Relaxed structures from a DFT study of the gas-phase ligand exchange TaI5 + AlCl3 → TaClI4 + AlCl2I

They can include metastable forms and fragments. Learned potentials proposed many of the starting structures.

A free molecule (5 I and 1 Ta atoms, singlet), relaxed in ωB97X-D3(BJ):
6
pbc="F F F"
Ta 0.001 0 0.001
I 2.208 0.976 0.988
I -0.248 -0.307 -2.574
I -1.959 -0.668 1.585
I -0.995 2.447 -0.195
I 0.993 -2.448 0.196

A free molecule (1 Cl, 4 I and 1 Ta atoms, singlet), relaxed in ωB97X-D3(BJ):
6
pbc="F F F"
Ta -0.003 -0.046 -0.015
Cl -0.228 -2.222 -0.75
I -2.595 0.131 0.198
I 1.159 0.576 -2.263
I 0.251 2.452 0.827
I 1.415 -0.89 2.003

The products' complex (1 Al, 3 Cl, 5 I and 1 Ta atoms, singlet), relaxed in ωB97X-D3(BJ):
10
pbc="F F F"
Ta 0.91 0.416 1.02
I 2.439 -1.306 -0.267
I -1.131 1.922 1.745
I 2.627 2.343 0.98
I 1.319 -0.591 3.361
I -0.737 -2.208 -3.136
Al -1.362 -0.562 -1.449
Cl -3.272 0.277 -1.457
Cl -0.937 -1.358 0.582
Cl 0.145 1.068 -1.378

An intermediate (1 Al, 3 Cl, 5 I and 1 Ta atoms, singlet), relaxed in ωB97X-D3(BJ):
10
pbc="F F F"
Ta -0.328 -1.122 0.887
I -0.134 -3.687 0.664
I -2.645 -0.92 -0.361
I 0.756 -0.833 -1.778
I 2.176 -0.73 1.625
I -1.317 -0.895 3.269
Al 0.48 1.67 -1.3
Cl -0.979 2.457 -2.567
Cl -0.367 1.485 0.739
Cl 2.357 2.575 -1.179

The reactants' complex (1 Al, 3 Cl, 5 I and 1 Ta atoms, singlet), relaxed in ωB97X-D3(BJ):
10
pbc="F F F"
Ta 0.265 -1.49 -1.187
I 2.638 -1.176 -0.269
I -0.227 -1.105 -3.72
I -1.57 -1.691 0.583
I -0.077 1.292 -1.083
I 0.501 -4.06 -1.569
Al -0.342 1.966 1.489
Cl -2.406 1.697 1.815
Cl 0.888 0.613 2.539
Cl 0.329 3.953 1.403
